Relaxed structures from a DFT study of the intrinsic stacking fault on (111) in a random zinc-blende Cd0.75Zn0.25Te alloy

They can include metastable forms and reference structures, such as a clean host or a free molecule. Learned potentials proposed many of the starting structures, and made any amorphous part.

The alloy (54 Cd, 72 Te and 18 Zn atoms), relaxed in r2SCAN:
144
Lattice="13.669 -7.8918 0 0 15.7836 0 -2.2782 1.3153 22.3417" pbc="T T T"
Cd 11.389 -1.299 0.429
Cd 6.743 -1.239 0.429
Zn 4.53 2.566 0.387
Cd 0.043 2.538 0.497
Cd 9.101 2.647 0.462
Cd 6.838 6.501 0.486
Zn 11.458 6.5 0.524
Cd 2.31 6.56 0.526
Cd 9.155 10.473 0.464
Cd 0.015 10.622 0.539
Cd 4.507 10.56 0.55
Zn 2.264 14.47 0.462
Te 4.591 2.611 3.065
Te 2.32 14.317 3.145
Te 11.405 6.415 3.214
Te 6.86 -1.275 3.27
Te 11.425 -1.304 3.259
Te 0 2.585 3.316
Te 9.248 2.705 3.301
Te 6.673 6.663 3.317
Te 9.088 10.49 3.288
Te 2.354 6.651 3.366
Te 4.415 10.479 3.387
Te 0.013 10.663 3.372
Cd 4.518 0.008 4.183
Cd 2.338 3.928 4.175
Zn 11.433 3.935 4.207
Cd 6.847 3.962 4.156
Cd 9.119 7.806 4.17
Zn 4.506 7.943 4.225
Zn 2.26 11.849 4.176
Cd 6.778 11.839 4.211
Cd 0.044 15.67 4.18
Cd 11.369 -3.95 4.256
Cd 9.16 0.041 4.277
Cd 0.006 7.97 4.259
Te 2.293 11.895 6.837
Te 11.404 3.794 6.888
Te 4.532 7.938 6.883
Te 6.953 -3.816 7.038
Te 0.119 0.03 7.019
Te 4.475 0.126 7.02
Te 2.252 3.83 7.01
Te 6.854 3.941 6.982
Te 9.149 7.842 6.997
Te 11.269 -3.913 7.081
Te 9.231 -0.046 7.114
Te -0.13 7.946 7.086
Cd 4.559 -2.564 7.894
Zn 9.138 -2.584 7.938
Zn 2.272 1.324 7.91
Cd -0.026 5.245 7.938
Cd 4.532 5.276 7.867
Cd 2.235 9.269 7.895
Cd 6.855 9.254 7.875
Cd -0.029 13.119 7.911
Cd 11.435 -6.6 7.966
Cd 6.884 1.301 7.974
Zn 11.371 1.327 7.959
Cd 9.19 5.193 7.974
Te 9.117 -2.63 10.589
Te 2.288 1.328 10.571
Te 4.533 -2.591 10.721
Te 11.384 1.442 10.655
Te 4.562 5.326 10.687
Te 6.822 9.207 10.704
Te 2.1 9.328 10.738
Te 7.027 1.436 10.8
Te -0.02 5.23 10.76
Te 9.279 5.201 10.818
Te 11.406 8.987 10.794
Te -0.104 13.079 10.756
Cd 9.161 -5.271 11.621
Cd 6.861 -1.268 11.638
Cd 11.36 -1.243 11.619
Cd 4.586 2.647 11.582
Cd 6.921 6.543 11.64
Cd 2.254 6.646 11.649
Zn -0.109 10.559 11.611
Cd 2.198 14.489 11.634
Cd -0.012 2.56 11.697
Zn 9.233 2.681 11.664
Zn 11.447 6.483 11.716
Cd 4.504 10.521 11.653
Te 9.255 2.702 14.341
Te -0.142 10.557 14.285
Te 4.554 2.653 14.407
Te 11.55 6.517 14.397
Te 9.233 -5.192 14.453
Te 11.347 -1.467 14.458
Te 6.798 -1.289 14.465
Te 2.148 -1.201 14.469
Te -0.113 2.549 14.537
Te 2.253 6.56 14.47
Te 6.89 6.586 14.46
Te 4.523 10.514 14.473
Zn 11.417 3.981 15.249
Cd -0.076 7.91 15.315
Cd 9.244 7.895 15.302
Cd 2.17 11.87 15.288
Cd 6.859 -3.96 15.386
Zn 11.411 -3.983 15.369
Zn -0.029 0.016 15.381
Cd 9.125 0.047 15.37
Cd 2.229 3.893 15.424
Cd 6.891 3.916 15.387
Cd 4.565 7.854 15.445
Cd 4.499 0.036 15.451
Te 11.392 3.979 17.929
Te 11.396 -3.944 18.035
Te 0.141 0.098 18.058
Te -0.054 7.883 18.14
Te 9.17 7.886 18.124
Te 2.263 11.814 18.115
Te 8.928 0.119 18.198
Te 6.722 3.876 18.236
Te 6.793 11.783 18.205
Te 4.514 0.137 18.289
Te 2.381 3.859 18.256
Te 4.569 7.665 18.269
Cd 9.102 -2.594 19.024
Cd 9.093 5.223 19.038
Cd -0.019 13.214 19.02
Cd 11.465 -6.583 19.119
Cd 4.517 -2.582 19.104
Zn 2.274 1.342 19.123
Zn 6.742 1.362 19.107
Cd 11.326 1.377 19.062
Zn 4.542 5.139 19.145
Cd 0.035 5.219 19.085
Cd 2.287 9.152 19.069
Cd 6.85 9.109 19.163
Te 6.807 1.327 21.767
Te 2.1 1.359 21.82
Te 4.428 5.147 21.821
Te 9.174 -2.657 21.854
Te 4.555 -2.63 21.931
Te 11.428 1.385 21.896
Te 0.087 5.193 21.925
Te 9.11 5.357 21.88
Te 2.302 9.235 21.89
Te 0.004 13.303 21.866
Te 11.394 9.045 21.973
Te 6.984 9.067 21.997

The alloy (54 Cd, 72 Te and 18 Zn atoms), relaxed in r2SCAN:
144
Lattice="13.669 -7.8918 0 0 15.7836 0 0 -2.6306 22.3423" pbc="T T T"
Zn 6.78 -1.334 0.397
Cd 9.107 2.581 0.444
Cd 11.441 6.511 0.442
Cd 2.328 14.383 0.445
Cd 9.041 -5.206 0.496
Cd 11.367 -1.268 0.478
Cd 0.012 2.63 0.482
Cd 4.608 2.586 0.46
Cd 6.805 6.566 0.533
Cd 2.279 6.669 0.519
Zn 0.048 10.464 0.544
Zn 4.511 10.529 0.507
Te 6.854 -1.3 3.072
Te 0.004 10.372 3.226
Te 4.573 10.374 3.18
Te 9.131 -5.227 3.326
Te 2.289 -1.353 3.275
Te 11.515 -1.228 3.317
Te 0.039 2.635 3.299
Te 4.641 2.706 3.312
Te 8.949 2.737 3.28
Te 11.372 6.545 3.27
Te 6.691 6.524 3.374
Te 2.277 6.715 3.361
Cd 6.777 -3.914 4.173
Cd 4.6 0.005 4.184
Cd 9.116 0.047 4.153
Cd 11.386 3.871 4.172
Cd 2.306 4.024 4.248
Zn 6.781 3.992 4.212
Zn 0.036 7.885 4.211
Zn 4.528 7.89 4.17
Cd 9.056 7.871 4.218
Cd 2.304 11.749 4.19
Cd 13.658 -7.916 4.254
Cd 11.44 -3.896 4.289
Te 4.571 7.942 6.831
Te 6.806 3.985 6.87
Te 0.014 7.741 6.891
Te 6.748 -3.81 7.016
Te 4.521 -0.109 7.013
Te 9.131 0.003 6.979
Te 11.423 3.896 6.999
Te 9.23 8.01 7.043
Te 2.39 11.876 7.027
Te 13.547 -7.869 7.078
Te 11.51 -3.993 7.125
Te 2.154 3.997 7.079
Zn 11.417 -6.537 7.934
Zn 4.547 -2.616 7.915
Cd 2.242 1.3 7.944
Cd 6.807 1.33 7.869
Cd 4.516 5.319 7.895
Cd 9.125 5.298 7.881
Cd 2.253 9.175 7.906
Cd 6.836 9.279 7.877
Cd 9.16 -2.639 7.968
Zn 13.655 -2.62 7.955
Cd 11.469 1.247 7.977
Cd 0.035 13.127 7.982
Te 11.401 -6.585 10.587
Te 4.565 -2.61 10.575
Te 13.665 -2.499 10.65
Te 6.838 1.385 10.688
Te 9.097 5.258 10.71
Te 4.38 5.383 10.736
Te 6.811 9.255 10.705
Te 9.303 -2.5 10.795
Te 2.249 1.279 10.764
Te 11.557 1.258 10.822
Te 2.171 9.138 10.752
Te 0.011 12.937 10.809
Cd 9.146 -5.211 11.61
Cd 13.635 -5.181 11.616
Cd 6.864 -1.292 11.588
Cd 9.199 2.594 11.65
Cd 4.523 2.697 11.644
Zn 2.173 6.617 11.605
Cd 6.781 6.586 11.643
Cd 11.43 6.563 11.641
Cd 4.474 10.546 11.623
Cd 2.266 -1.389 11.718
Zn 11.513 -1.264 11.661
Zn 0.056 10.433 11.724
Te 11.543 -1.248 14.339
Te 2.145 6.61 14.278
Te 9.1 -5.239 14.437
Te 6.836 -1.29 14.413
Te 0.16 10.465 14.407
Te 13.629 -5.403 14.453
Te 4.522 2.6 14.464
Te 9.167 2.627 14.47
Te 6.806 6.576 14.462
Te 11.507 6.626 14.475
Te 4.432 10.631 14.457
Te 2.167 -1.413 14.559
Zn 0.037 7.928 15.236
Zn 0.017 -0.028 15.348
Cd 11.514 3.926 15.345
Cd 2.209 3.968 15.322
Cd 4.453 7.924 15.288
Cd 6.798 -3.925 15.407
Cd 11.406 -3.897 15.381
Cd 4.507 -0.061 15.441
Cd 9.182 -0.045 15.403
Cd 6.832 3.912 15.408
Cd 9.137 7.888 15.386
Zn 2.262 11.829 15.408
Te 0.019 7.927 17.914
Te 0.001 0.04 18.007
Te 2.237 3.958 18.148
Te 4.551 7.871 18.116
Te 2.448 11.887 18.089
Te 6.827 -3.839 18.241
Te 11.207 -3.818 18.211
Te 6.823 3.733 18.228
Te 11.429 3.902 18.171
Te 9.061 7.871 18.205
Te 4.665 -0.095 18.273
Te 9.019 -0.094 18.254
Cd 11.378 -6.528 19.043
Cd 0.086 13.172 19.004
Zn 4.614 -2.636 19.091
Zn 9.009 -2.61 19.146
Cd 13.606 -2.554 19.053
Zn 6.843 1.212 19.094
Cd 11.399 1.223 19.094
Cd 2.316 1.288 19.072
Cd 4.573 5.225 19.107
Cd 9.09 5.187 19.113
Cd 2.266 9.212 19.099
Cd 6.781 9.26 19.153
Te 4.633 -2.709 21.78
Te 8.969 -2.729 21.819
Te 6.857 1.326 21.755
Te 0.058 13.138 21.836
Te 11.379 -6.56 21.876
Te 13.652 -2.507 21.891
Te 11.543 1.172 21.939
Te 2.31 1.364 21.907
Te 9.12 5.257 21.938
Te 4.577 5.408 21.933
Te 2.256 9.039 21.96
Te 6.657 9.258 21.992

The alloy (54 Cd, 72 Te and 18 Zn atoms), relaxed in r2SCAN:
144
Lattice="13.669 -7.8918 0 0 15.7836 0 2.2782 1.3153 22.3408" pbc="T T T"
Zn 6.794 -1.296 0.436
Cd 4.606 2.519 0.408
Zn 9.065 2.574 0.406
Cd 13.701 -5.319 0.479
Cd 11.303 -1.252 0.457
Cd 13.664 2.67 0.534
Cd 6.88 6.521 0.519
Cd 11.412 6.529 0.484
Cd 2.274 6.58 0.462
Cd 4.542 10.625 0.521
Zn 2.338 14.411 0.487
Cd 9.096 10.558 0.555
Te 6.853 -1.453 3.126
Te 9.127 2.621 3.079
Te 4.56 2.582 3.245
Te 2.292 14.316 3.185
Te 13.639 -5.294 3.296
Te 11.402 -1.278 3.294
Te 2.313 6.582 3.287
Te 11.237 6.679 3.317
Te 13.803 2.714 3.357
Te 6.915 6.643 3.361
Te 8.971 10.484 3.39
Te 4.557 10.665 3.362
Cd 11.331 -3.948 4.23
Cd 4.587 -0.095 4.169
Cd 9.049 0.012 4.179
Cd 2.272 3.923 4.242
Cd 6.868 3.925 4.184
Cd 11.385 3.98 4.157
Cd 13.686 7.806 4.177
Zn 9.063 7.946 4.223
Zn 2.326 11.844 4.216
Zn 6.805 11.858 4.155
Cd 13.711 0.033 4.29
Cd 4.571 7.973 4.253
Te 6.847 11.9 6.821
Te 9.085 7.94 6.881
Te 2.296 11.696 6.896
Te 4.671 0.037 7.008
Te 9.026 0.129 7.017
Te 6.797 3.833 7.015
Te 11.404 3.949 6.985
Te 13.711 7.842 7.002
Te 11.511 -3.819 7.052
Te 13.788 -0.047 7.126
Te 2.161 3.973 7.07
Te 4.43 7.95 7.083
Cd 9.111 -2.563 7.886
Zn 13.703 -2.588 7.938
Zn 6.823 1.326 7.91
Cd 4.521 5.252 7.943
Cd 9.08 5.281 7.868
Cd 11.411 9.248 7.877
Cd 6.791 9.278 7.893
Cd 4.534 13.128 7.91
Cd 2.324 1.293 7.975
Cd 11.437 1.306 7.968
Cd 13.743 5.192 7.98
Zn 2.262 9.223 7.958
Te 13.681 -2.638 10.59
Te 6.838 1.327 10.57
Te 9.088 -2.591 10.713
Te 9.116 5.332 10.688
Te 11.375 9.203 10.707
Te 2.272 9.335 10.655
Te 6.653 9.326 10.737
Te 2.298 1.096 10.801
Te 11.579 1.444 10.794
Te 4.525 5.232 10.764
Te 13.833 5.201 10.825
Te 4.451 13.083 10.755
Cd 13.714 -5.28 11.626
Cd 6.755 -1.296 11.632
Cd 11.421 -1.265 11.609
Cd 9.134 2.651 11.573
Cd 2.241 6.655 11.632
Cd 9.056 10.521 11.648
Zn 4.449 10.563 11.611
Cd 4.547 2.565 11.71
Zn 13.791 2.678 11.663
Cd 11.477 6.543 11.653
Cd 6.802 6.641 11.65
Zn 2.333 14.376 11.72
Te 13.823 2.694 14.34
Te 4.422 10.563 14.285
Te 11.368 -1.284 14.435
Te 9.107 2.66 14.399
Te 2.442 14.411 14.402
Te 13.793 -5.212 14.458
Te 6.714 -1.209 14.465
Te 2.232 6.435 14.472
Te 6.803 6.539 14.472
Te 11.455 6.583 14.474
Te 9.083 10.511 14.467
Te 4.451 2.554 14.551
Zn 2.31 11.876 15.25
Cd 4.49 7.917 15.313
Cd 13.808 7.882 15.349
Cd 6.737 11.865 15.304
Cd 11.422 -3.949 15.351
Zn 4.54 0.014 15.373
Cd 9.071 0.037 15.417
Cd 13.672 0.048 15.396
Zn 2.291 3.912 15.361
Cd 11.455 3.902 15.37
Cd 9.112 7.845 15.423
Cd 6.795 3.882 15.472
Te 2.277 11.873 17.928
Te 4.722 0.089 18.048
Te 2.263 3.956 18.025
Te 4.518 7.9 18.137
Te 6.833 11.808 18.134
Te 11.354 -3.974 18.165
Te 13.458 0.118 18.228
Te 11.286 3.846 18.218
Te 9.107 7.653 18.247
Te 13.735 7.863 18.175
Te 9.097 0.129 18.252
Te 6.956 3.834 18.308
Cd 4.586 5.221 19.03
Cd 2.205 9.263 19.033
Cd 4.542 13.21 19.013
Cd 9.088 -2.57 19.096
Cd 13.648 -2.593 19.064
Cd 2.386 1.318 19.091
Zn 6.87 1.286 19.137
Zn 9.143 5.135 19.14
Cd 13.637 5.184 19.074
Cd 11.376 9.133 19.075
Cd 6.858 9.151 19.117
Zn 11.274 1.36 19.171
Te 6.815 1.138 21.841
Te 9.21 5.179 21.817
Te 13.685 -2.625 21.898
Te 9.125 -2.49 21.926
Te 2.431 1.195 21.935
Te 11.218 1.365 21.857
Te 4.593 5.235 21.859
Te 13.544 5.152 21.917
Te 2.254 9.245 21.864
Te 11.416 9.231 21.895
Te 6.876 9.253 21.941
Te 4.523 13.263 21.859

The alloy (54 Cd, 72 Te and 18 Zn atoms), relaxed in r2SCAN:
144
Lattice="13.669 -7.8918 0 0 15.7836 0 0 -2.6306 22.3422" pbc="T T T"
Cd 11.423 -6.604 0.446
Zn 4.524 -2.57 0.408
Zn 6.81 1.296 0.401
Cd 9.043 -2.586 0.451
Cd 13.662 -2.582 0.461
Cd 2.341 1.238 0.469
Cd 11.38 1.334 0.473
Cd 4.598 5.205 0.493
Cd 9.115 5.179 0.467
Cd 6.777 9.225 0.532
Zn 0.057 13.166 0.459
Cd 2.269 9.283 0.55
Te 4.53 -2.603 3.077
Te 6.837 1.465 3.108
Te 0.008 13.134 3.13
Te 11.355 -6.559 3.27
Te 9.097 -2.626 3.286
Te 11.556 1.215 3.302
Te 2.272 1.36 3.296
Te 9.012 5.169 3.308
Te 4.667 5.32 3.34
Te 0.013 5.384 3.294
Te 2.282 9.056 3.391
Te 6.68 9.154 3.361
Cd 4.608 0.018 4.148
Cd 9.105 0.071 4.149
Zn 6.806 3.949 4.15
Cd 13.645 -7.92 4.209
Cd 6.763 -3.924 4.213
Cd 11.403 3.9 4.165
Cd 2.304 4.029 4.244
Zn 0.047 7.849 4.245
Zn 4.53 7.847 4.214
Cd 9.059 7.864 4.216
Cd 2.298 11.802 4.169
Cd 11.427 -3.91 4.279
Te 6.8 3.951 6.828
Te 0.015 7.727 6.92
Te 4.566 7.899 6.876
Te 13.54 -7.88 7.045
Te 4.527 -0.121 6.987
Te 9.139 0.018 6.983
Te 11.43 3.913 6.997
Te 9.224 8.002 7.045
Te 2.398 11.89 7.015
Te 11.51 -4.003 7.119
Te 6.752 -3.826 7.055
Te 2.143 3.984 7.078
Zn 11.417 -6.549 7.925
Zn 4.552 -2.616 7.925
Cd 2.24 1.28 7.916
Cd 6.803 1.316 7.874
Cd 4.52 5.268 7.91
Cd 9.104 5.281 7.863
Cd 2.256 9.185 7.904
Cd 6.829 9.256 7.898
Cd 9.168 -2.63 7.961
Zn 13.651 -2.634 7.973
Cd 11.474 1.264 7.979
Cd 0.045 13.132 7.988
Te 11.399 -6.59 10.576
Te 4.564 -2.614 10.584
Te 13.664 -2.51 10.662
Te 2.246 1.272 10.742
Te 6.837 1.375 10.688
Te 9.086 5.25 10.695
Te 4.38 5.364 10.747
Te 6.811 9.24 10.726
Te 9.31 -2.502 10.792
Te 11.561 1.259 10.825
Te 2.176 9.139 10.752
Te 0.014 12.934 10.81
Cd 9.147 -5.213 11.607
Cd 13.634 -5.197 11.616
Cd 6.869 -1.302 11.589
Cd 9.197 2.591 11.644
Cd 4.519 2.677 11.646
Zn 2.174 6.615 11.602
Cd 11.422 6.557 11.619
Cd 4.479 10.542 11.638
Cd 2.266 -1.386 11.716
Zn 11.515 -1.264 11.665
Cd 6.777 6.569 11.662
Zn 0.061 10.43 11.727
Te 11.548 -1.241 14.344
Te 2.144 6.617 14.277
Te 9.092 -5.235 14.435
Te 6.842 -1.285 14.415
Te 0.169 10.473 14.409
Te 13.619 -5.407 14.454
Te 4.527 2.592 14.464
Te 9.17 2.637 14.463
Te 6.8 6.565 14.482
Te 11.506 6.636 14.452
Te 4.439 10.634 14.474
Te 2.168 -1.4 14.556
Zn 0.041 7.938 15.248
Cd 11.52 3.943 15.323
Cd 2.208 3.965 15.289
Cd 4.45 7.923 15.306
Cd 6.802 -3.912 15.428
Cd 11.396 -3.893 15.379
Zn 0.012 -0.032 15.355
Cd 9.187 -0.033 15.394
Cd 6.833 3.896 15.432
Cd 9.136 7.887 15.373
Zn 2.27 11.848 15.403
Cd 4.512 -0.065 15.451
Te 0.02 7.943 17.926
Te 13.662 -7.874 18.017
Te 2.235 3.936 18.11
Te 11.432 3.936 18.145
Te 4.535 7.865 18.135
Te 2.459 11.924 18.083
Te 11.193 -3.817 18.211
Te 9.031 -0.071 18.245
Te 9.069 7.867 18.191
Te 6.839 -3.819 18.264
Te 4.668 -0.101 18.284
Te 6.827 3.705 18.255
Cd 11.381 -6.527 19.036
Cd 13.612 -2.568 18.997
Cd 0.089 13.155 19.049
Zn 4.622 -2.63 19.129
Zn 6.845 1.181 19.13
Cd 2.311 1.276 19.056
Cd 11.395 1.27 19.075
Cd 4.563 5.2 19.079
Cd 9.087 5.188 19.105
Cd 2.264 9.263 19.083
Cd 6.79 9.26 19.107
Zn 9.02 -2.569 19.156
Te 4.669 -2.693 21.822
Te 9.013 -2.539 21.829
Te 6.843 1.157 21.796
Te 0.015 5.322 21.818
Te 11.364 -6.561 21.862
Te 2.269 1.278 21.884
Te 11.548 1.383 21.91
Te 4.514 5.24 21.897
Te 9.073 5.239 21.926
Te 2.286 9.347 21.936
Te 6.678 9.263 21.932
Te 0.039 13.031 21.885

The alloy (54 Cd, 72 Te and 18 Zn atoms), relaxed in r2SCAN:
144
Lattice="13.669 -7.8918 0 0 15.7836 0 2.2782 1.3153 22.3404" pbc="T T T"
Zn 6.813 1.248 0.34
Cd 13.66 -2.607 0.442
Cd 9.021 -2.593 0.473
Cd 2.348 1.224 0.456
Cd 11.351 1.343 0.466
Cd 4.591 5.181 0.452
Cd 9.132 5.209 0.482
Cd 6.814 9.231 0.55
Cd 11.395 9.157 0.509
Cd 2.273 9.319 0.461
Zn 0.09 13.153 0.484
Zn 4.528 13.177 0.5
Te 6.809 1.315 3.023
Te 13.843 5.174 3.162
Te 4.556 13.009 3.207
Te 8.959 -2.679 3.315
Te 13.63 -2.606 3.266
Te 2.298 1.287 3.282
Te 11.358 1.31 3.296
Te 4.552 5.301 3.286
Te 9.117 5.412 3.322
Te 11.295 9.13 3.345
Te 2.283 9.33 3.292
Te 6.937 9.277 3.381
Cd 11.332 -3.953 4.225
Cd 4.614 -0.084 4.164
Cd 9.021 0.011 4.215
Cd 2.254 3.948 4.235
Cd 6.852 3.914 4.169
Cd 11.448 4.007 4.157
Cd 13.666 7.811 4.182
Zn 9.087 7.935 4.22
Cd 4.572 7.97 4.244
Zn 2.332 11.826 4.16
Zn 6.782 11.826 4.157
Cd 13.694 0.037 4.279
Te 6.826 11.872 6.83
Te 9.073 7.928 6.885
Te 2.297 11.693 6.857
Te 4.686 0.043 7.008
Te 6.792 3.815 7.007
Te 11.442 3.968 6.99
Te 13.695 7.846 7.011
Te 11.496 -3.819 7.052
Te 13.788 -0.047 7.118
Te 9.027 0.127 7.053
Te 2.143 3.972 7.067
Te 4.418 7.935 7.078
Cd 9.087 -2.577 7.889
Zn 13.689 -2.588 7.938
Zn 6.828 1.323 7.942
Cd 4.515 5.234 7.935
Cd 9.084 5.259 7.85
Zn 2.26 9.229 7.945
Cd 11.391 9.247 7.885
Cd 6.775 9.255 7.907
Cd 4.522 13.129 7.902
Cd 2.324 1.289 7.96
Cd 11.446 1.32 7.963
Cd 13.775 5.202 7.996
Te 13.676 -2.634 10.585
Te 6.842 1.332 10.596
Te 2.272 9.341 10.644
Te 9.082 -2.596 10.717
Te 9.117 5.323 10.674
Te 11.372 9.205 10.713
Te 6.653 9.321 10.746
Te 4.45 13.084 10.748
Te 2.297 1.099 10.792
Te 11.585 1.447 10.793
Te 4.526 5.227 10.756
Te 13.844 5.205 10.835
Cd 13.715 -5.276 11.62
Cd 6.752 -1.298 11.639
Cd 11.416 -1.264 11.603
Cd 9.147 2.653 11.592
Cd 11.473 6.538 11.638
Cd 6.806 6.631 11.643
Cd 2.244 6.657 11.614
Zn 4.447 10.563 11.605
Cd 4.54 2.565 11.716
Zn 13.794 2.68 11.668
Cd 9.053 10.519 11.661
Zn 2.342 14.383 11.726
Te 13.826 2.698 14.346
Te 4.418 10.56 14.279
Te 11.367 -1.289 14.43
Te 9.121 2.661 14.418
Te 2.447 14.416 14.407
Te 13.783 -5.203 14.453
Te 6.709 -1.209 14.474
Te 2.233 6.429 14.454
Te 6.803 6.534 14.464
Te 11.448 6.579 14.46
Te 9.077 10.505 14.48
Te 4.445 2.551 14.556
Cd 4.488 7.911 15.3
Cd 13.799 7.885 15.316
Zn 2.316 11.88 15.252
Cd 6.727 11.862 15.301
Cd 11.412 -3.948 15.367
Zn 4.542 0.017 15.396
Cd 9.074 0.03 15.417
Cd 13.678 0.043 15.376
Zn 2.286 3.912 15.359
Cd 11.468 3.912 15.398
Cd 9.109 7.835 15.429
Cd 6.794 3.878 15.463
Te 2.3 11.885 17.932
Te 2.264 3.96 18.023
Te 4.726 0.103 18.074
Te 4.523 7.889 18.123
Te 13.718 7.879 18.139
Te 6.816 11.805 18.13
Te 11.34 -3.962 18.184
Te 13.483 0.111 18.207
Te 11.323 3.873 18.249
Te 9.116 0.124 18.252
Te 6.96 3.835 18.298
Te 9.108 7.642 18.253
Cd 4.592 5.216 19.03
Cd 2.22 9.266 19.011
Cd 4.552 13.225 19.048
Cd 9.059 -2.573 19.108
Cd 13.652 -2.594 19.062
Cd 2.359 1.319 19.078
Zn 6.898 1.296 19.132
Zn 11.309 1.361 19.128
Zn 9.14 5.122 19.144
Cd 13.683 5.221 19.09
Cd 6.859 9.147 19.099
Cd 11.37 9.138 19.068
Te 6.939 1.206 21.827
Te 11.3 1.376 21.792
Te 9.148 5.091 21.813
Te 2.276 9.261 21.836
Te 8.943 -2.578 21.936
Te 13.619 -2.64 21.892
Te 4.54 5.202 21.854
Te 13.841 5.341 21.926
Te 6.819 9.19 21.917
Te 11.354 9.189 21.886
Te 4.583 13.324 21.898
Te 2.299 16.972 21.917

The alloy (54 Cd, 72 Te and 18 Zn atoms), relaxed in r2SCAN:
144
Lattice="13.669 -7.8918 0 0 15.7836 0 -2.2782 1.3153 22.3395" pbc="T T T"
Cd 9.039 -2.585 0.415
Cd 2.341 1.226 0.415
Zn 6.809 1.25 0.375
Cd 11.345 1.365 0.446
Zn 4.492 -2.581 0.471
Cd 4.59 5.208 0.482
Cd 9.16 5.161 0.457
Cd -0.016 5.282 0.484
Cd 6.774 9.215 0.532
Cd 11.419 9.162 0.477
Cd 2.282 9.306 0.525
Zn 0.049 13.13 0.528
Te 6.814 1.301 3.07
Te 9.077 -2.604 3.245
Te 2.27 1.325 3.234
Te 0.01 12.992 3.225
Te 4.403 13.118 3.158
Te 11.386 1.425 3.278
Te 9.291 5.156 3.295
Te -0.007 5.321 3.313
Te 4.587 5.418 3.32
Te 11.409 9.184 3.304
Te 6.738 9.14 3.362
Te 2.383 9.281 3.364
Cd 6.878 3.936 4.146
Zn 2.262 11.836 4.125
Cd 11.364 -3.934 4.247
Cd 4.556 -0.013 4.184
Cd 9.099 0.051 4.231
Zn 11.465 3.903 4.19
Cd 2.311 3.974 4.213
Cd 9.106 7.826 4.212
Zn 4.534 7.941 4.219
Cd 6.751 11.862 4.175
Cd 0.034 15.675 4.205
Cd 0.013 7.989 4.254
Te 2.299 11.883 6.803
Te 11.43 3.791 6.878
Te 4.517 7.925 6.884
Te 6.936 -3.812 7.011
Te 0.122 0.036 7.043
Te 4.502 0.117 7.027
Te 2.238 3.832 7.043
Te 6.877 3.935 6.98
Te 9.133 7.85 7.039
Te 11.256 -3.916 7.076
Te 9.225 -0.041 7.079
Te -0.132 7.943 7.086
Cd 4.548 -2.574 7.897
Zn 9.122 -2.578 7.912
Zn 2.29 1.317 7.913
Zn 11.368 1.327 7.947
Cd 4.544 5.261 7.862
Cd 2.229 9.271 7.899
Cd 6.825 9.264 7.878
Cd -0.007 13.116 7.91
Cd 11.431 -6.597 7.982
Cd 6.898 1.302 7.991
Cd -0.047 5.245 7.952
Cd 9.211 5.187 7.973
Te 9.113 -2.63 10.565
Te 2.297 1.326 10.577
Te 11.38 1.441 10.645
Te 4.528 -2.598 10.722
Te 4.568 5.326 10.682
Te 6.812 9.214 10.708
Te 2.099 9.324 10.74
Te 7.03 1.442 10.811
Te -0.032 5.228 10.771
Te 9.287 5.201 10.82
Te 11.408 8.994 10.81
Te -0.102 13.079 10.753
Cd 9.154 -5.265 11.618
Cd 6.862 -1.271 11.617
Cd 11.346 -1.242 11.616
Cd 4.587 2.653 11.591
Cd 6.926 6.546 11.633
Cd 2.253 6.636 11.641
Zn -0.11 10.557 11.602
Cd 2.197 14.487 11.638
Cd -0.002 2.558 11.711
Zn 9.24 2.681 11.669
Zn 11.452 6.486 11.721
Cd 4.495 10.519 11.672
Te 9.27 2.7 14.346
Te -0.133 10.556 14.274
Te 6.817 -1.294 14.442
Te 4.561 2.658 14.417
Te 11.56 6.521 14.405
Te 9.226 -5.195 14.452
Te 11.341 -1.467 14.454
Te 2.156 -1.208 14.472
Te 2.252 6.539 14.464
Te 6.895 6.583 14.454
Te 4.52 10.506 14.491
Te -0.105 2.546 14.554
Zn 11.435 3.984 15.245
Cd -0.072 7.906 15.292
Cd 9.244 7.893 15.307
Cd 2.168 11.867 15.307
Cd 6.854 -3.954 15.387
Zn 11.405 -3.985 15.359
Zn -0.014 0.012 15.396
Cd 4.521 0.027 15.418
Cd 9.125 0.049 15.383
Cd 6.906 3.915 15.387
Cd 4.559 7.834 15.437
Cd 2.237 3.883 15.46
Te 11.417 3.981 17.923
Te 11.382 -3.942 18.023
Te 0.17 0.092 18.076
Te -0.054 7.886 18.114
Te 9.145 7.894 18.129
Te 2.248 11.817 18.136
Te 8.925 0.123 18.213
Te 6.748 3.88 18.238
Te 6.776 11.817 18.205
Te 4.558 0.121 18.252
Te 2.393 3.842 18.295
Te 4.549 7.644 18.261
Cd 9.102 -2.591 19.037
Cd 11.33 1.377 19.043
Cd 0.029 5.223 19.045
Cd 9.124 5.223 19.027
Cd 11.469 -6.59 19.072
Cd 4.495 -2.573 19.13
Zn 2.341 1.303 19.119
Zn 6.744 1.374 19.121
Cd 2.284 9.147 19.063
Cd 6.804 9.137 19.112
Cd -0.023 13.221 19.075
Zn 4.568 5.125 19.156
Te 2.386 1.221 21.81
Te 6.737 1.397 21.785
Te 4.575 5.091 21.83
Te 9.081 -2.639 21.865
Te 11.393 1.369 21.871
Te -0.014 5.221 21.87
Te 9.296 5.333 21.857
Te 11.416 9.049 21.912
Te 2.234 9.188 21.878
Te 6.794 9.174 21.932
Te -0.006 13.309 21.927
Te 4.373 13.21 21.959
